Relaxed structures from a DFT study of interstitial H in amorphous In-Zn oxide (In:Zn = 1:1)

They can include metastable forms and reference structures, such as a clean host or a free molecule. Learned potentials proposed many of the starting structures, and made any amorphous part.

A periodic cell (HIn36O90Zn36, charge +1), relaxed in r2SCAN:
163
Lattice="12.7732 0 0 0 12.7732 0 0 0 12.7732" pbc="T T T"
O 2.007 0.404 0.214
O 5.079 8.779 0.231
O 10.905 9.719 0.207
O 8.901 5.175 0.305
Zn 9.827 6.862 0.334
Zn 3.37 11.856 0.278
O 7.222 0.877 0.445
O 4.201 3.033 0.479
Zn 1.551 9.744 0.456
Zn 6.508 11.838 0.488
O 0.912 7.905 0.582
Zn 0.054 2.277 1.022
O 8.199 7.906 0.999
O 11.877 3.97 1.1
O 6.12 5.666 1.097
O 3.103 5.817 1.095
In 11.629 11.644 1.121
Zn 9.057 1.068 1.221
Zn 5.743 1.924 1.164
In 9.049 9.789 1.151
Zn 12.036 8.544 1.548
O 3.037 10.382 1.525
O 9.504 11.955 1.599
O 4.538 0.395 1.686
O 1.673 3.184 1.823
O 12.161 0.699 1.925
O 9.183 2.882 1.913
Zn 7.732 4.359 1.891
Zn 4.718 4.561 1.877
O 10.99 6.975 1.893
O 0.221 10.269 1.922
In 2.688 1.329 2.03
Zn 1.964 7.056 2.052
In 4.875 9.588 2.211
Zn 6.936 7.002 2.299
Zn 12.024 5.315 2.425
O 6.582 11.126 2.411
O 6.183 3.2 2.607
O 5.424 7.859 3.136
O 0.893 5.892 3.278
O 9.418 9.518 3.286
Zn 5.118 12.293 3.293
O 8.123 5.882 3.414
In 1.934 10.525 3.367
In 8.516 11.455 3.455
O 2.239 8.33 3.558
O 1.85 12.754 3.562
In 10.141 3.068 3.744
In 2.028 4.155 3.714
O 4.024 4.904 3.736
In 9.959 7.015 3.734
O 4.066 10.725 3.866
In 12.524 0.21 4.013
O 3.096 2.286 3.977
O 10.878 4.984 4.089
In 5.071 2.867 4.321
O 11.722 8.165 4.262
O 10.578 12.069 4.286
O 11.808 2.092 4.484
In 4.166 6.959 4.535
O 0.256 10.918 4.728
O 5.06 0.662 4.838
In 11.058 10.044 4.757
In 0.779 7.415 4.92
O 8.829 2.062 4.985
Zn 7.754 5.807 5.399
O 8.108 11.879 5.383
In 2.771 0.773 5.464
O 1.309 3.84 5.615
Zn 9.67 0.441 5.66
O 5.878 6.332 5.715
Zn 4.308 10.522 5.739
O 9.488 6.722 5.798
O 2.549 6.621 5.872
Zn 6.381 12.599 5.956
Zn 10.885 5.333 6.128
O 4.319 8.612 6.083
Zn 7.625 2.863 6.21
O 5.577 3.182 6.241
O 0.685 0.792 6.415
In 12.56 2.68 6.366
O 2.801 11.604 6.44
Zn 0.964 10.885 6.534
O 12.551 6.295 6.613
O 6.014 10.747 6.572
O 0.961 8.882 6.713
O 10.073 9.824 6.653
Zn 5.977 7.993 6.801
Zn 8.053 10.349 6.754
O 7.727 4.628 6.993
O 10.918 3.671 7.127
O 7.071 1.181 7.206
In 1.596 5.212 7.151
In 5.446 4.987 7.324
Zn 9.537 7.955 7.276
O 3.412 1.517 7.376
O 10.266 0.134 7.479
In 2.874 8.329 7.508
O 7.648 8.414 7.597
Zn 10.774 11.066 8.034
O 3.424 4.653 8.095
In 12.624 7.798 8.143
In 5.351 1.806 8.226
O 12.744 11.191 8.192
Zn 3.074 12.425 8.229
Zn 0.176 0.434 8.335
O 0.84 3.514 8.385
In 8.499 0.502 8.514
O 5.205 6.874 8.503
Zn 5.826 10.747 8.485
O 7.846 11.266 8.501
Zn 2.669 2.846 8.587
O 1.768 6.871 8.669
O 10.692 7.559 8.81
O 4.897 12.422 8.783
Zn 10.519 2.981 8.862
Zn 7.818 4.177 8.927
O 5.861 3.748 9.04
O 3.073 9.826 8.992
O 8.728 2.483 9.356
O 11.835 1.562 9.543
In 7.093 7.595 9.526
O 1.703 12.733 9.613
In 3.541 6.077 9.687
In 1.252 10.631 9.845
O 8.299 5.781 9.885
O 6.025 9.552 9.994
O 10.502 10.878 10.024
Zn 10.202 6.06 10.141
O 0.141 8.784 10.147
O 3.455 2.195 10.247
O 6.144 1.431 10.33
In 0.112 3.633 10.344
In 8.243 10.663 10.444
O 10.884 4.204 10.538
O 8.749 12.758 10.592
O 8.673 8.631 10.682
Zn 5.083 12.712 10.652
In 10.849 0.219 10.81
In 10.816 8.933 10.815
In 4.152 9.545 11.024
In 5.107 3.221 11.106
Zn 2.123 1.148 11.191
O 1.257 5.241 11.154
O 3.168 7.607 11.163
In 7.947 1.799 11.354
O 4.054 4.994 11.362
O 6.323 6.953 11.381
In 0.955 7.245 11.383
O 11.129 7.02 11.62
O 2.296 10.457 11.635
Zn 7.411 5.411 11.817
O 0.936 2.614 11.936
O 6.994 3.532 11.984
O 4.949 11.482 12.007
O 12.4 12.119 11.954
O 10 1.674 12.248
H 0.424 12.637 12.243
Zn 6.983 8.576 12.307
O 7.676 10.475 12.48
In 4.606 6.7 12.644
In 10.274 3.713 12.672
In 2.382 4.136 12.689

A periodic cell (HIn36O90Zn36, charge +1), relaxed in HSE06:
163
Lattice="12.7732 0 0 0 12.7732 0 0 0 12.7732" pbc="T T T"
O 1.991 0.41 0.221
O 5.069 8.778 0.238
O 10.886 9.74 0.202
O 8.894 5.152 0.322
Zn 3.372 11.877 0.302
O 7.196 0.892 0.43
O 4.225 3.078 0.428
Zn 9.772 6.865 0.376
O 0.933 7.921 0.538
Zn 1.538 9.78 0.466
Zn 6.515 11.838 0.479
Zn 0.067 2.285 1.011
O 8.171 7.939 1.009
O 11.856 3.947 1.109
O 6.122 5.676 1.109
O 3.116 5.84 1.066
In 9.045 9.8 1.144
In 11.607 11.651 1.14
Zn 9.023 1.089 1.212
Zn 5.706 1.929 1.158
Zn 12.023 8.533 1.437
O 3.029 10.396 1.535
O 9.489 11.973 1.604
O 4.489 0.427 1.708
O 1.697 3.178 1.826
O 12.19 0.69 1.93
Zn 7.734 4.356 1.914
Zn 4.72 4.57 1.876
O 10.986 6.983 1.912
O 0.197 10.273 1.913
O 9.177 2.878 1.952
Zn 1.949 7.057 2.036
In 2.627 1.297 2.069
In 4.854 9.577 2.212
Zn 6.926 7.014 2.314
Zn 12.019 5.312 2.413
O 6.557 11.126 2.401
O 6.156 3.193 2.611
O 5.385 7.854 3.143
O 0.894 5.881 3.265
O 9.415 9.551 3.265
Zn 5.081 12.275 3.284
O 8.132 5.904 3.421
In 1.909 10.51 3.365
In 8.502 11.451 3.443
O 2.173 8.344 3.545
O 1.833 12.735 3.588
In 2.022 4.153 3.719
O 4.002 4.896 3.732
In 10.162 3.043 3.754
In 9.985 6.97 3.76
O 4.044 10.699 3.864
In 12.51 0.192 4.003
O 3.063 2.272 4.003
O 10.885 4.957 4.094
In 5.04 2.835 4.304
O 11.683 8.142 4.345
O 10.577 12.058 4.278
O 11.823 2.07 4.491
In 4.174 6.933 4.554
In 11.039 10.039 4.748
O 0.236 10.91 4.728
O 5.039 0.643 4.831
In 0.765 7.407 4.911
O 8.856 2.06 4.996
Zn 7.764 5.808 5.409
O 8.092 11.874 5.354
In 2.768 0.76 5.484
O 1.299 3.861 5.616
Zn 9.662 0.417 5.656
O 5.878 6.318 5.711
Zn 4.311 10.504 5.735
O 2.534 6.629 5.846
O 9.502 6.695 5.817
Zn 6.374 12.596 5.952
Zn 10.91 5.32 6.147
O 4.314 8.592 6.108
Zn 7.62 2.838 6.199
O 5.592 3.167 6.193
In 12.58 2.676 6.356
O 2.794 11.596 6.442
O 0.71 0.814 6.455
Zn 0.952 10.881 6.531
O 12.579 6.284 6.632
O 10.067 9.836 6.644
O 6.008 10.749 6.577
O 0.942 8.873 6.723
Zn 5.976 7.962 6.821
Zn 8.046 10.355 6.76
O 7.721 4.605 6.984
O 10.966 3.657 7.144
In 1.619 5.217 7.148
O 7.064 1.167 7.214
In 5.477 4.947 7.292
Zn 9.547 7.968 7.268
O 3.433 1.52 7.379
O 10.243 0.122 7.48
In 2.844 8.356 7.492
O 7.653 8.416 7.596
Zn 10.776 11.068 8.04
O 3.454 4.669 8.06
In 5.359 1.78 8.238
In 12.64 7.772 8.152
O 12.75 11.186 8.201
Zn 3.077 12.426 8.228
Zn 0.191 0.428 8.36
O 0.878 3.553 8.428
In 8.499 0.505 8.514
O 5.296 6.827 8.496
Zn 5.838 10.753 8.495
O 7.846 11.275 8.516
Zn 2.699 2.861 8.591
O 1.815 6.875 8.673
O 10.715 7.561 8.803
O 4.893 12.416 8.794
Zn 10.549 2.958 8.877
Zn 7.815 4.167 8.924
O 5.854 3.719 9.012
O 3.06 9.821 8.982
O 8.741 2.477 9.344
In 7.119 7.603 9.529
O 11.838 1.54 9.557
In 3.64 6.093 9.634
O 1.713 12.711 9.627
In 1.262 10.616 9.83
O 8.296 5.777 9.873
O 6.006 9.54 9.997
O 10.512 10.867 10.036
O 0.156 8.759 10.149
O 3.481 2.169 10.246
Zn 10.191 6.064 10.152
O 6.153 1.428 10.325
In 0.138 3.703 10.363
In 8.278 10.677 10.44
O 10.907 4.205 10.546
O 8.768 12.767 10.586
O 8.666 8.655 10.653
Zn 5.051 12.742 10.656
In 10.845 0.233 10.82
In 10.815 8.917 10.805
In 4.166 9.569 11.033
In 5.109 3.232 11.087
O 3.25 7.612 11.116
Zn 2.108 1.16 11.191
O 1.232 5.28 11.231
In 7.942 1.801 11.34
O 4.057 5.008 11.316
In 1.118 7.297 11.343
O 6.345 6.96 11.383
O 11.01 7.042 11.646
O 2.291 10.422 11.617
Zn 7.432 5.411 11.803
O 0.958 2.647 11.923
O 6.998 3.54 11.923
O 4.934 11.504 12.012
O 12.363 12.158 11.993
O 9.971 1.7 12.243
Zn 6.974 8.601 12.297
H 0.393 12.66 12.275
O 7.692 10.49 12.466
In 4.639 6.691 12.629
In 10.275 3.723 12.665
In 2.402 4.151 12.69

A periodic cell (HIn36O90Zn36, charge +1), relaxed in r2SCAN:
163
Lattice="12.7732 0 0 0 12.7732 0 0 0 12.7732" pbc="T T T"
O 2.228 0.255 0.234
O 8.952 5.201 0.202
O 5.136 8.824 0.228
O 10.983 9.666 0.173
Zn 9.878 6.87 0.369
Zn 6.604 11.821 0.405
O 7.243 0.869 0.464
O 4.243 3.041 0.462
O 0.921 7.841 0.633
Zn 1.692 9.579 0.592
Zn 3.769 11.937 0.615
In 11.872 11.638 0.813
Zn 0.046 2.31 1.029
O 8.253 7.925 1.018
O 11.881 3.993 1.104
O 6.143 5.656 1.107
O 3.148 5.819 1.111
In 9.147 9.807 1.135
Zn 9.144 1.022 1.181
Zn 5.742 1.898 1.181
Zn 7.577 4.141 1.441
Zn 12.069 8.567 1.634
O 3.135 10.361 1.55
O 9.621 11.941 1.55
O 12.257 0.645 1.807
O 9.166 2.872 1.824
O 1.692 3.189 1.832
O 4.564 0.468 1.865
Zn 4.724 4.581 1.909
O 11.019 6.992 1.924
O 0.291 10.277 1.908
In 2.63 1.312 2.077
Zn 1.998 7.013 2.102
Zn 6.995 6.94 2.327
In 4.971 9.557 2.256
O 6.601 11.147 2.381
Zn 12.023 5.326 2.451
O 6.162 3.182 2.603
O 5.416 7.792 3.14
O 0.9 5.882 3.298
O 9.462 9.549 3.281
In 1.966 10.528 3.399
In 8.581 11.499 3.403
Zn 5.218 12.271 3.395
O 8.157 6.071 3.566
O 2.24 8.341 3.57
O 1.841 12.737 3.581
In 10.065 3.13 3.691
In 2.035 4.16 3.753
O 4.036 4.885 3.76
In 9.985 7.06 3.788
In 12.485 0.192 3.913
O 4.113 10.71 3.886
O 3.068 2.279 4.014
O 10.882 4.992 4.105
In 5.056 2.861 4.33
O 11.766 8.186 4.265
O 10.564 12.104 4.304
O 11.767 2.098 4.363
In 4.165 6.951 4.584
In 11.059 10.064 4.745
O 0.246 10.927 4.717
O 5.043 0.677 4.895
O 8.79 2.105 4.95
In 0.804 7.415 4.958
O 8.076 11.896 5.323
In 2.743 0.789 5.52
Zn 7.764 5.904 5.474
Zn 9.624 0.485 5.64
O 1.284 3.834 5.635
O 5.852 6.372 5.787
O 2.537 6.548 5.836
Zn 4.291 10.528 5.765
O 9.555 6.741 5.883
Zn 6.386 12.613 5.981
Zn 7.594 2.904 6.184
Zn 10.902 5.342 6.158
O 4.232 8.632 6.19
In 12.501 2.669 6.261
O 5.542 3.206 6.261
O 0.66 0.811 6.386
Zn 0.908 10.925 6.541
O 2.769 11.59 6.453
O 10.035 9.842 6.612
O 6 10.76 6.587
O 12.576 6.291 6.656
O 0.956 8.914 6.749
Zn 8.031 10.364 6.712
Zn 5.919 8.031 6.866
O 7.699 4.651 6.997
O 10.913 3.657 7.11
O 7.075 1.217 7.204
In 1.618 5.191 7.182
Zn 9.531 7.997 7.317
O 3.39 1.5 7.429
In 5.41 5.006 7.368
O 10.229 0.191 7.452
O 7.629 8.431 7.604
In 2.836 8.501 7.673
Zn 10.711 11.107 7.972
In 5.345 1.818 8.218
O 3.414 4.637 8.188
In 12.623 7.806 8.159
O 12.669 11.271 8.169
Zn 0.182 0.516 8.305
Zn 3.066 12.29 8.287
O 0.876 3.501 8.425
In 8.486 0.534 8.525
Zn 5.855 10.839 8.516
O 7.847 11.295 8.463
O 5.175 6.898 8.559
Zn 2.679 2.792 8.684
O 1.786 6.922 8.677
O 10.694 7.569 8.838
O 4.892 12.467 8.818
Zn 10.533 2.974 8.852
Zn 7.833 4.171 8.894
O 5.871 3.758 9.071
O 2.941 10.014 9.151
O 8.737 2.505 9.384
O 11.832 1.593 9.534
In 7.069 7.61 9.524
O 1.678 12.77 9.607
In 3.491 6.125 9.742
O 8.314 5.786 9.848
O 10.405 10.788 9.91
O 6.023 9.574 9.974
In 0.919 10.801 9.995
Zn 10.223 6.05 10.131
O 0.126 8.803 10.169
O 6.16 1.471 10.375
O 3.508 2.047 10.351
In 0.131 3.61 10.356
In 8.233 10.644 10.399
O 10.914 4.214 10.526
O 8.758 12.748 10.582
Zn 4.76 0.216 10.676
O 8.644 8.592 10.705
In 10.859 0.185 10.766
In 10.787 8.917 10.8
In 4.167 9.641 11.03
In 5.141 3.25 11.139
O 1.29 5.242 11.154
O 3.154 7.711 11.218
Zn 1.982 1.063 11.264
In 7.962 1.783 11.371
O 4.066 5.015 11.377
O 6.335 6.944 11.387
In 0.801 7.207 11.433
O 11.203 6.999 11.612
O 12.43 11.952 11.603
Zn 7.483 5.426 11.695
O 2.135 10.578 11.751
O 4.945 11.564 11.921
O 0.964 2.609 11.972
O 7.047 3.544 12.115
H 2.055 11.493 12.14
O 10.031 1.671 12.212
Zn 7.052 8.55 12.324
O 7.743 10.463 12.458
In 10.311 3.709 12.636
In 2.42 4.135 12.706
In 4.628 6.741 12.653

A periodic cell (HIn36O90Zn36, charge +1), relaxed in HSE06:
163
Lattice="12.7732 0 0 0 12.7732 0 0 0 12.7732" pbc="T T T"
O 2.211 0.285 0.249
O 8.938 5.174 0.227
O 5.113 8.82 0.232
O 10.958 9.695 0.16
O 7.216 0.873 0.436
O 4.259 3.081 0.417
Zn 9.824 6.869 0.404
Zn 6.606 11.814 0.411
O 0.959 7.874 0.563
Zn 1.676 9.639 0.621
Zn 3.746 11.967 0.617
In 11.847 11.637 0.813
Zn 0.066 2.311 1.022
O 8.22 7.957 1.019
O 11.837 3.946 1.144
O 6.147 5.661 1.118
O 3.161 5.846 1.079
In 9.137 9.813 1.129
Zn 9.103 1.026 1.171
Zn 5.71 1.893 1.166
Zn 7.564 4.118 1.431
Zn 12.056 8.546 1.475
O 3.136 10.39 1.569
O 9.582 11.945 1.56
O 12.266 0.629 1.794
O 9.146 2.857 1.848
O 1.716 3.183 1.843
O 4.525 0.49 1.886
Zn 4.728 4.576 1.897
O 11.016 7.006 1.943
O 0.257 10.28 1.901
In 2.588 1.291 2.12
Zn 1.975 7.017 2.073
Zn 6.985 6.957 2.34
In 4.944 9.547 2.261
Zn 12.012 5.325 2.44
O 6.568 11.13 2.376
O 6.141 3.159 2.598
O 5.372 7.788 3.147
O 0.899 5.87 3.265
O 9.462 9.563 3.264
In 1.941 10.518 3.406
In 8.565 11.476 3.401
Zn 5.168 12.245 3.39
O 2.164 8.366 3.539
O 8.164 6.136 3.591
O 1.817 12.719 3.603
In 10.079 3.106 3.679
O 4.034 4.852 3.74
In 2.034 4.169 3.768
In 10.012 7.03 3.819
In 12.462 0.16 3.88
O 4.086 10.676 3.903
O 3.035 2.263 4.048
O 10.879 4.963 4.105
O 11.768 2.059 4.347
In 5.028 2.82 4.306
O 10.556 12.082 4.292
O 11.727 8.154 4.382
In 4.18 6.9 4.59
In 11.043 10.052 4.739
O 0.224 10.919 4.722
O 5.02 0.649 4.895
In 0.804 7.408 4.94
O 8.82 2.1 4.951
O 8.057 11.883 5.303
In 2.739 0.775 5.55
Zn 7.783 5.917 5.492
Zn 9.615 0.457 5.628
O 1.258 3.837 5.633
O 2.512 6.472 5.722
O 5.854 6.364 5.78
Zn 4.282 10.489 5.777
O 9.577 6.71 5.914
Zn 6.374 12.597 5.982
In 12.496 2.65 6.219
Zn 7.593 2.873 6.164
O 5.562 3.181 6.207
Zn 10.937 5.331 6.173
O 4.189 8.598 6.262
O 0.683 0.834 6.426
Zn 0.89 10.93 6.544
O 2.763 11.581 6.477
O 10.032 9.853 6.608
O 5.988 10.746 6.597
O 12.616 6.281 6.678
Zn 8.022 10.358 6.724
O 0.957 8.909 6.772
Zn 5.905 8.004 6.891
O 7.694 4.623 6.984
O 10.962 3.642 7.12
O 7.07 1.197 7.208
In 1.644 5.191 7.165
In 5.455 4.959 7.323
Zn 9.548 8.007 7.312
O 10.212 0.179 7.446
O 3.41 1.508 7.439
O 7.634 8.427 7.595
In 2.803 8.607 7.739
Zn 10.717 11.107 7.98
O 3.454 4.659 8.126
In 5.356 1.794 8.224
In 12.645 7.78 8.163
O 12.677 11.281 8.187
Zn 0.199 0.528 8.33
Zn 3.062 12.295 8.312
In 8.492 0.536 8.518
O 0.926 3.569 8.489
Zn 5.869 10.842 8.53
O 7.848 11.301 8.48
O 5.292 6.834 8.55
Zn 2.704 2.814 8.687
O 1.856 6.946 8.689
O 10.727 7.568 8.832
O 4.893 12.464 8.827
Zn 10.56 2.965 8.864
Zn 7.831 4.163 8.886
O 5.863 3.73 9.044
O 2.927 10.066 9.206
O 8.749 2.5 9.369
O 11.839 1.593 9.545
In 7.103 7.614 9.525
O 1.678 0.004 9.637
In 3.622 6.13 9.666
O 8.312 5.776 9.841
O 10.425 10.762 9.918
O 5.996 9.554 9.971
In 0.887 10.831 10.024
Zn 10.212 6.055 10.16
O 0.155 8.795 10.172
O 6.169 1.474 10.366
O 3.526 2.049 10.355
In 0.15 3.691 10.384
In 8.282 10.658 10.396
O 10.925 4.211 10.544
O 8.787 12.759 10.567
Zn 4.769 0.228 10.678
O 8.633 8.616 10.675
In 10.863 0.223 10.776
In 10.792 8.889 10.787
In 5.143 3.259 11.121
In 4.187 9.674 11.051
O 1.261 5.28 11.245
O 3.226 7.72 11.154
Zn 1.982 1.1 11.275
O 4.072 5.034 11.33
In 7.958 1.784 11.353
O 6.352 6.951 11.388
In 1.065 7.291 11.351
O 11.067 7.023 11.644
O 12.397 11.961 11.613
Zn 7.498 5.425 11.688
O 2.119 10.604 11.763
O 4.932 11.578 11.936
O 0.974 2.651 11.969
O 7.044 3.543 12.081
H 2.043 11.518 12.14
O 10.003 1.69 12.209
Zn 7.04 8.577 12.305
O 7.755 10.477 12.44
In 10.306 3.712 12.639
In 4.662 6.729 12.641
In 2.433 4.152 12.713

A periodic cell (HIn36O90Zn36, charge +1), relaxed in r2SCAN:
163
Lattice="12.7732 0 0 0 12.7732 0 0 0 12.7732" pbc="T T T"
O 8.993 5.226 0.138
O 10.943 9.554 0.06
O 2.002 0.308 0.241
O 5.139 8.758 0.215
O 4.019 2.724 0.269
Zn 3.507 11.834 0.349
Zn 9.895 6.925 0.362
Zn 1.856 9.444 0.427
O 7.171 0.921 0.452
Zn 6.626 11.825 0.511
O 0.966 7.764 0.582
In 0.17 12.006 0.632
Zn 5.61 1.872 1.132
O 6.199 5.676 1.137
O 8.304 8.008 1.054
In 9.245 9.933 1.129
Zn 9.079 1.041 1.236
O 11.856 4.05 1.187
O 3.224 5.778 1.199
Zn 7.525 4.124 1.345
Zn 12.094 8.654 1.379
O 3.149 10.32 1.53
O 4.469 0.348 1.725
O 9.253 11.994 1.727
O 9.097 2.921 1.838
O 0.427 10.286 1.762
O 12.225 0.65 1.91
O 1.618 3.221 1.85
O 11.036 7.114 1.931
In 2.676 1.385 2
Zn 12.506 2.529 2.11
Zn 1.996 7.009 2.104
Zn 4.828 4.884 2.196
In 4.963 9.534 2.224
Zn 7.061 7.024 2.313
O 6.498 11.089 2.427
O 5.984 3.212 2.533
Zn 11.981 5.477 2.471
O 5.4 7.757 3.11
O 0.895 5.901 3.325
O 9.444 9.54 3.34
Zn 5.071 12.241 3.316
In 1.969 10.488 3.352
In 8.418 11.426 3.501
O 1.826 12.751 3.507
O 8.167 6.092 3.564
O 2.268 8.293 3.599
In 9.927 3.261 3.727
In 2.062 4.203 3.754
In 9.942 7.184 3.783
O 4.016 4.964 3.933
O 4.055 10.663 3.893
In 12.475 0.143 4.012
O 3.065 2.303 3.958
O 11.86 2.274 4.071
O 10.851 5.06 4.112
In 5.052 2.807 4.341
O 11.72 8.189 4.401
O 10.57 12.133 4.425
In 4.131 7.059 4.627
O 0.267 10.869 4.683
O 5.02 0.649 4.831
In 11.03 10.087 4.777
O 8.792 2.115 4.985
In 0.774 7.43 4.979
In 2.702 0.762 5.425
O 8.046 11.912 5.411
Zn 7.748 5.931 5.468
O 1.311 3.857 5.623
Zn 9.571 0.469 5.702
O 5.848 6.4 5.785
Zn 4.252 10.532 5.767
O 9.508 6.78 5.89
O 2.521 6.649 5.957
Zn 6.316 12.614 5.999
In 12.47 2.733 6.127
O 0.525 0.825 6.234
Zn 7.564 2.886 6.222
Zn 10.851 5.391 6.161
O 4.257 8.646 6.186
O 5.518 3.195 6.256
O 2.723 11.604 6.398
Zn 0.9 10.862 6.535
O 5.966 10.758 6.577
O 12.54 6.28 6.674
O 10.014 9.874 6.657
O 0.939 8.886 6.757
Zn 8.017 10.381 6.779
Zn 5.933 8.042 6.872
O 10.868 3.631 7.03
O 7.68 4.65 6.978
O 7.013 1.217 7.218
In 1.576 5.212 7.192
O 3.354 1.474 7.317
In 5.402 5.009 7.337
Zn 9.52 8.024 7.33
O 10.175 0.223 7.523
In 2.825 8.372 7.632
O 7.618 8.459 7.627
Zn 10.722 11.132 8.001
O 3.395 4.634 8.142
In 5.266 1.823 8.234
In 12.598 7.816 8.172
O 12.687 11.262 8.164
Zn 3.08 12.286 8.213
Zn 0.142 0.484 8.266
O 0.817 3.492 8.339
Zn 2.618 2.787 8.534
Zn 5.791 10.751 8.491
O 7.766 11.301 8.521
In 8.4 0.531 8.571
O 5.16 6.878 8.555
Zn 10.515 2.883 8.773
O 1.724 6.856 8.757
O 10.673 7.568 8.839
O 4.893 12.448 8.786
Zn 7.809 4.16 8.877
O 2.988 9.939 9.031
O 5.847 3.759 9.057
O 8.725 2.51 9.384
O 11.828 1.576 9.536
In 7.064 7.609 9.533
O 1.711 12.765 9.506
In 3.518 6.056 9.739
O 8.32 5.78 9.798
O 10.374 10.8 9.918
O 5.983 9.538 9.971
In 1.065 10.768 10.005
Zn 10.221 6.032 10.131
O 0.133 8.803 10.149
O 3.491 2.123 10.151
O 6.195 1.451 10.329
In 0.095 3.619 10.257
In 8.23 10.635 10.43
O 10.899 4.177 10.512
O 8.739 12.76 10.62
O 8.635 8.579 10.697
Zn 5.157 12.709 10.652
In 10.836 0.139 10.789
In 10.793 8.905 10.785
In 4.132 9.554 11
Zn 2.213 0.98 11.12
In 5.088 3.177 11.104
O 1.263 5.142 11.216
O 3.154 7.594 11.209
In 7.973 1.809 11.401
O 4.082 4.975 11.416
O 6.373 6.926 11.398
In 0.812 7.155 11.352
O 12.502 11.93 11.436
Zn 7.526 5.407 11.629
O 11.25 6.947 11.572
O 2.331 10.494 11.686
O 1.065 2.533 11.79
O 5.026 11.486 12.005
O 6.992 3.561 12.093
O 10.028 1.671 12.257
Zn 7.085 8.557 12.357
H 0.494 2.17 12.478
O 7.75 10.476 12.473
In 10.347 3.711 12.644
In 4.666 6.7 12.643
In 2.449 4.152 12.757

A periodic cell (HIn36O90Zn36, charge +1), relaxed in HSE06:
163
Lattice="12.7732 0 0 0 12.7732 0 0 0 12.7732" pbc="T T T"
O 9.013 5.224 0.14
O 10.917 9.533 0.058
O 2.007 0.324 0.24
O 4.048 2.746 0.189
O 5.115 8.746 0.227
O 7.149 0.927 0.433
Zn 9.889 6.94 0.374
Zn 1.857 9.463 0.439
Zn 3.509 11.847 0.362
Zn 6.629 11.82 0.514
O 0.978 7.777 0.574
In 0.194 12.019 0.622
O 8.291 8.034 1.05
Zn 5.576 1.877 1.115
O 6.204 5.68 1.142
In 9.239 9.942 1.122
Zn 9.036 1.046 1.235
O 11.84 4.028 1.194
O 3.236 5.78 1.172
Zn 7.516 4.116 1.329
Zn 12.095 8.65 1.354
O 3.145 10.338 1.544
O 4.428 0.38 1.746
O 0.425 10.302 1.744
O 9.194 11.992 1.74
O 12.274 0.64 1.918
O 9.079 2.918 1.861
O 1.645 3.209 1.851
O 11.033 7.116 1.946
In 2.623 1.352 2.048
Zn 12.518 2.525 2.114
Zn 1.988 6.99 2.096
Zn 4.828 4.893 2.198
In 4.934 9.518 2.23
Zn 7.051 7.042 2.315
O 6.46 11.072 2.424
O 5.948 3.203 2.53
Zn 11.963 5.468 2.47
O 5.367 7.756 3.123
O 0.888 5.883 3.314
O 9.44 9.553 3.332
Zn 5.025 12.221 3.309
In 1.949 10.472 3.353
In 8.374 11.388 3.496
O 1.818 12.735 3.538
O 8.162 6.155 3.586
O 2.221 8.3 3.582
In 9.93 3.238 3.728
In 2.06 4.202 3.76
In 9.951 7.173 3.8
O 3.994 4.967 3.924
O 4.029 10.639 3.902
In 12.47 0.126 4.009
O 3.036 2.292 3.988
O 11.86 2.256 4.067
O 10.83 5.038 4.11
In 5.027 2.777 4.324
O 11.701 8.19 4.423
O 10.581 12.126 4.424
In 4.133 7.044 4.648
O 0.253 10.861 4.679
O 5.008 0.632 4.823
In 11.013 10.088 4.775
O 8.808 2.117 4.996
In 0.759 7.428 4.963
In 2.702 0.748 5.45
O 8.032 11.898 5.391
Zn 7.752 5.949 5.484
O 1.293 3.874 5.62
Zn 9.561 0.447 5.689
O 5.836 6.388 5.792
Zn 4.255 10.514 5.771
O 2.495 6.656 5.919
O 9.524 6.771 5.905
Zn 6.311 12.612 6.001
In 12.476 2.728 6.1
O 0.537 0.84 6.246
Zn 7.554 2.869 6.217
O 5.533 3.188 6.21
Zn 10.865 5.382 6.165
O 4.243 8.629 6.223
O 2.721 11.598 6.41
Zn 0.889 10.866 6.533
O 5.96 10.762 6.59
O 12.554 6.282 6.678
O 10.01 9.883 6.654
O 0.91 8.885 6.758
Zn 8.006 10.381 6.794
Zn 5.915 8.003 6.915
O 10.91 3.621 7.035
O 7.677 4.638 6.972
O 7 1.206 7.233
In 1.589 5.226 7.178
O 3.372 1.474 7.317
In 5.424 4.975 7.318
Zn 9.522 8.032 7.331
O 10.147 0.217 7.521
In 2.78 8.418 7.624
O 7.615 8.458 7.635
Zn 10.725 11.139 8.005
O 3.416 4.666 8.108
In 12.606 7.799 8.174
O 12.691 11.269 8.172
Zn 3.086 12.267 8.23
Zn 0.163 0.485 8.279
In 5.264 1.793 8.259
O 0.851 3.538 8.374
Zn 2.646 2.817 8.513
Zn 5.804 10.748 8.507
O 7.768 11.304 8.546
In 8.397 0.536 8.574
O 5.237 6.829 8.567
O 1.756 6.87 8.733
Zn 10.538 2.865 8.775
O 10.692 7.567 8.835
O 4.893 12.437 8.808
Zn 7.815 4.162 8.873
O 5.851 3.729 9.032
O 2.958 9.953 9.031
O 8.738 2.509 9.375
O 11.839 1.568 9.543
In 7.084 7.614 9.547
O 1.717 12.756 9.523
In 3.564 6.085 9.701
O 8.33 5.779 9.802
O 10.394 10.793 9.926
O 5.946 9.511 9.973
In 1.057 10.771 10.012
O 3.53 2.122 10.115
Zn 10.23 6.033 10.14
O 0.145 8.792 10.148
O 6.214 1.449 10.331
In 0.116 3.667 10.267
In 8.278 10.646 10.432
O 10.924 4.175 10.526
O 8.769 -0.001 10.612
O 8.646 8.597 10.678
Zn 5.18 12.711 10.667
In 10.848 0.159 10.791
In 10.803 8.897 10.781
In 4.119 9.555 11.001
Zn 2.233 1.01 11.104
In 5.105 3.194 11.076
O 3.169 7.595 11.182
O 1.251 5.163 11.264
In 7.978 1.811 11.393
O 4.093 4.994 11.37
O 6.392 6.939 11.41
In 0.84 7.17 11.357
O 12.483 11.926 11.45
Zn 7.546 5.417 11.633
O 11.251 6.96 11.572
O 2.327 10.487 11.68
O 1.089 2.556 11.768
O 5.018 11.49 12.017
O 7.007 3.565 12.07
O 10.012 1.685 12.263
Zn 7.066 8.584 12.357
H 0.531 2.197 12.462
O 7.761 10.489 12.454
In 10.35 3.712 12.642
In 4.678 6.694 12.622
In 2.484 4.155 12.744
